Relaxed structures: Fm-3m TiN(100) on P-3m1 CaMg2N2(0001)

6 cells of TiN(100) on 5 of CaMg2N2(0001), with [01-1] along [1-100]; the film is strained by +1.9% and −1.9% in the plane and +0.2% along its normal. The learned potential PET-MAD placed the film on the substrate, for up to three pairs of terminations. DFT then relaxed up to 6 Å on each side of the interface, with the rest of the substrate held and the rest of the film rigid, and the same atoms of each slab alone.

The interface (15 Ca, 30 Mg, 66 N and 36 Ti atoms), relaxed in r2SCAN+rVV10:
147
Lattice="0 6.1023 0 -8.8079 -3.0511 0 0 0 43.2" pbc="T T F"
Mg -7.046 -2.032 6.889
Mg -5.285 1.019 6.889
Mg -1.761 1.019 6.889
Mg -3.523 4.07 6.889
Mg 0 4.07 6.889
N -5.284 -1.016 7.48
N -7.046 2.035 7.48
N -3.522 2.035 7.48
N 0.001 2.035 7.48
N -1.761 5.086 7.48
Ca -8.801 -3.047 9.082
Ca -7.04 0.004 9.082
Ca -3.517 0.004 9.082
Ca -5.278 3.055 9.082
Ca -1.755 3.055 9.082
N -7.045 -2.034 10.708
N -8.807 1.017 10.708
N -5.284 1.017 10.708
N -1.761 1.017 10.708
N -3.522 4.068 10.708
Mg -5.284 -1.017 11.253
Mg -7.046 2.034 11.253
Mg -3.522 2.034 11.253
Mg 0.001 2.034 11.253
Mg -1.761 5.085 11.253
Mg -7.046 -2.034 12.942
Mg -5.285 1.017 12.942
Mg -1.762 1.017 12.942
Mg -3.523 4.068 12.942
Mg 0 4.068 12.942
N -5.285 -1.017 13.5
N -7.046 2.034 13.5
N -3.523 2.034 13.5
N 0 2.034 13.5
N -1.762 5.085 13.5
Ca -7.046 0 15.117
Ca -3.523 0 15.117
Ca 0 0 15.117
Ca -5.285 3.051 15.117
Ca -1.762 3.051 15.117
N -7.046 -2.034 16.733
N -5.285 1.017 16.733
N -1.762 1.017 16.733
N -3.523 4.068 16.733
N 0 4.068 16.733
Mg -5.285 -1.017 17.292
Mg -7.046 2.034 17.292
Mg -3.523 2.034 17.292
Mg 0 2.034 17.292
Mg -1.762 5.085 17.292
Mg -7.042 -2.029 18.987
Mg -8.796 1.021 18.981
Mg -5.288 1.023 18.986
Mg -1.761 1 18.999
Mg -3.534 4.071 18.981
N -5.282 -1.009 19.541
N -7.048 2.042 19.541
N -3.513 2.029 19.554
N -0.01 2.03 19.554
N -1.761 5.077 19.57
Ca -1.76 3.122 21.084
Ca -7.073 -0.002 21.17
Ca -3.62 -0.034 21.179
Ca -8.711 3.018 21.182
Ca -5.256 3.049 21.171
N -8.787 0.999 22.624
N -3.543 4.05 22.624
N -7.106 -2.035 22.722
N -5.22 1.017 22.723
Mg -5.409 -0.969 23.413
N -1.756 0.93 23.404
Mg -6.919 2.083 23.412
Mg -1.764 4.952 23.354
Mg -8.77 -0.921 23.459
Mg -3.553 2.129 23.459
Ti -1.753 0.789 25.345
N -6.119 -0.791 25.599
N -6.191 2.261 25.609
N -3.239 2.277 25.628
N -0.264 2.277 25.627
N -3.199 -0.786 25.665
N -0.301 5.319 25.669
Ti -7.606 -2.315 25.811
Ti -4.705 0.736 25.811
Ti -7.645 0.736 25.867
Ti -4.662 3.79 25.866
Ti -1.749 3.794 25.897
N -7.613 -2.307 27.802
Ti -6.147 -0.784 27.823
Ti -3.187 -0.717 27.83
N -7.641 0.742 27.817
N -4.697 0.743 27.803
N -1.751 0.753 27.783
Ti -3.205 2.223 27.837
Ti -0.302 2.215 27.839
Ti -6.162 2.268 27.825
N -4.669 3.799 27.817
N -1.751 3.799 27.829
Ti -0.309 5.378 27.829
Ti -7.631 -2.31 29.887
N -6.154 -0.779 29.943
N -3.218 -0.778 29.945
Ti -7.612 0.752 29.884
Ti -4.679 0.754 29.885
Ti -1.751 0.752 29.935
N -6.154 2.272 29.942
N -3.214 2.274 29.944
N -0.282 2.274 29.944
Ti -4.696 3.789 29.884
Ti -1.75 3.797 29.889
N -0.287 5.323 29.945
N -7.621 -2.304 32.016
Ti -6.155 -0.777 32.045
Ti -3.219 -0.777 32.045
N -7.621 0.747 32.016
N -4.685 0.747 32.016
N -1.749 0.747 32.016
Ti -6.155 2.274 32.045
Ti -3.219 2.274 32.045
Ti -0.283 2.274 32.045
N -4.685 3.798 32.016
N -1.749 3.798 32.016
Ti -0.283 5.325 32.045
Ti -7.623 -2.305 34.125
N -6.153 -0.779 34.145
N -3.217 -0.779 34.145
Ti -7.623 0.746 34.125
Ti -4.687 0.746 34.125
Ti -1.751 0.746 34.125
N -6.153 2.272 34.145
N -3.217 2.272 34.145
N -0.281 2.272 34.145
Ti -4.687 3.797 34.125
Ti -1.751 3.797 34.125
N -0.281 5.323 34.145
Ti -6.153 -0.78 36.125
Ti -3.217 -0.78 36.125
Ti -6.153 2.271 36.125
Ti -3.217 2.271 36.125
Ti -0.281 2.271 36.125
Ti -0.281 5.322 36.125
N -7.62 -2.303 36.306
N -7.62 0.748 36.306
N -4.684 0.748 36.306
N -1.748 0.748 36.306
N -4.684 3.799 36.306
N -1.748 3.799 36.306

The strained slab of Fm-3m TiN(100) alone (36 N and 36 Ti atoms), relaxed in r2SCAN+rVV10:
72
Lattice="0 6.1023 0 -8.8079 -3.0511 0 0 0 24" pbc="T T F"
N -6.153 -0.78 6.684
N -3.217 -0.781 6.683
N -6.153 2.271 6.683
N -3.217 2.271 6.683
N -0.281 2.271 6.683
N -0.281 5.322 6.683
Ti -7.621 -2.306 6.854
Ti -7.621 0.745 6.854
Ti -4.685 0.745 6.854
Ti -1.749 0.745 6.854
Ti -4.685 3.796 6.854
Ti -1.749 3.796 6.854
N -7.62 -2.306 8.827
N -7.621 0.745 8.827
N -4.685 0.745 8.827
N -1.749 0.745 8.828
N -4.684 3.796 8.827
N -1.749 3.796 8.827
Ti -6.153 -0.78 8.873
Ti -3.217 -0.779 8.873
Ti -6.153 2.271 8.873
Ti -3.217 2.27 8.873
Ti -0.281 2.27 8.873
Ti -0.281 5.323 8.873
Ti -7.621 -2.306 10.923
Ti -7.62 0.746 10.923
Ti -4.684 0.746 10.923
Ti -1.749 0.745 10.923
Ti -4.685 3.796 10.923
Ti -1.749 3.796 10.923
N -6.153 -0.78 10.977
N -3.217 -0.781 10.977
N -6.153 2.271 10.977
N -3.217 2.271 10.977
N -0.281 2.271 10.977
N -0.281 5.322 10.977
N -7.62 -2.306 13.044
N -7.62 0.745 13.044
N -4.684 0.745 13.044
N -1.748 0.745 13.044
N -4.684 3.796 13.044
N -1.748 3.796 13.044
Ti -6.154 -0.779 13.072
Ti -3.218 -0.779 13.072
Ti -6.154 2.272 13.072
Ti -3.218 2.272 13.072
Ti -0.282 2.272 13.072
Ti -0.282 5.323 13.072
Ti -7.621 -2.307 15.153
N -6.151 -0.781 15.172
N -3.216 -0.781 15.172
Ti -7.621 0.744 15.153
Ti -4.685 0.744 15.153
Ti -1.749 0.744 15.153
N -6.151 2.27 15.172
N -3.216 2.27 15.172
N -0.28 2.27 15.172
Ti -4.685 3.795 15.153
Ti -1.749 3.795 15.153
N -0.28 5.321 15.172
Ti -6.151 -0.782 17.153
Ti -3.216 -0.782 17.153
Ti -6.151 2.269 17.153
Ti -3.216 2.269 17.153
Ti -0.28 2.269 17.153
Ti -0.28 5.32 17.153
N -7.618 -2.305 17.334
N -7.618 0.746 17.334
N -4.682 0.746 17.334
N -1.746 0.746 17.334
N -4.682 3.797 17.334
N -1.746 3.797 17.334
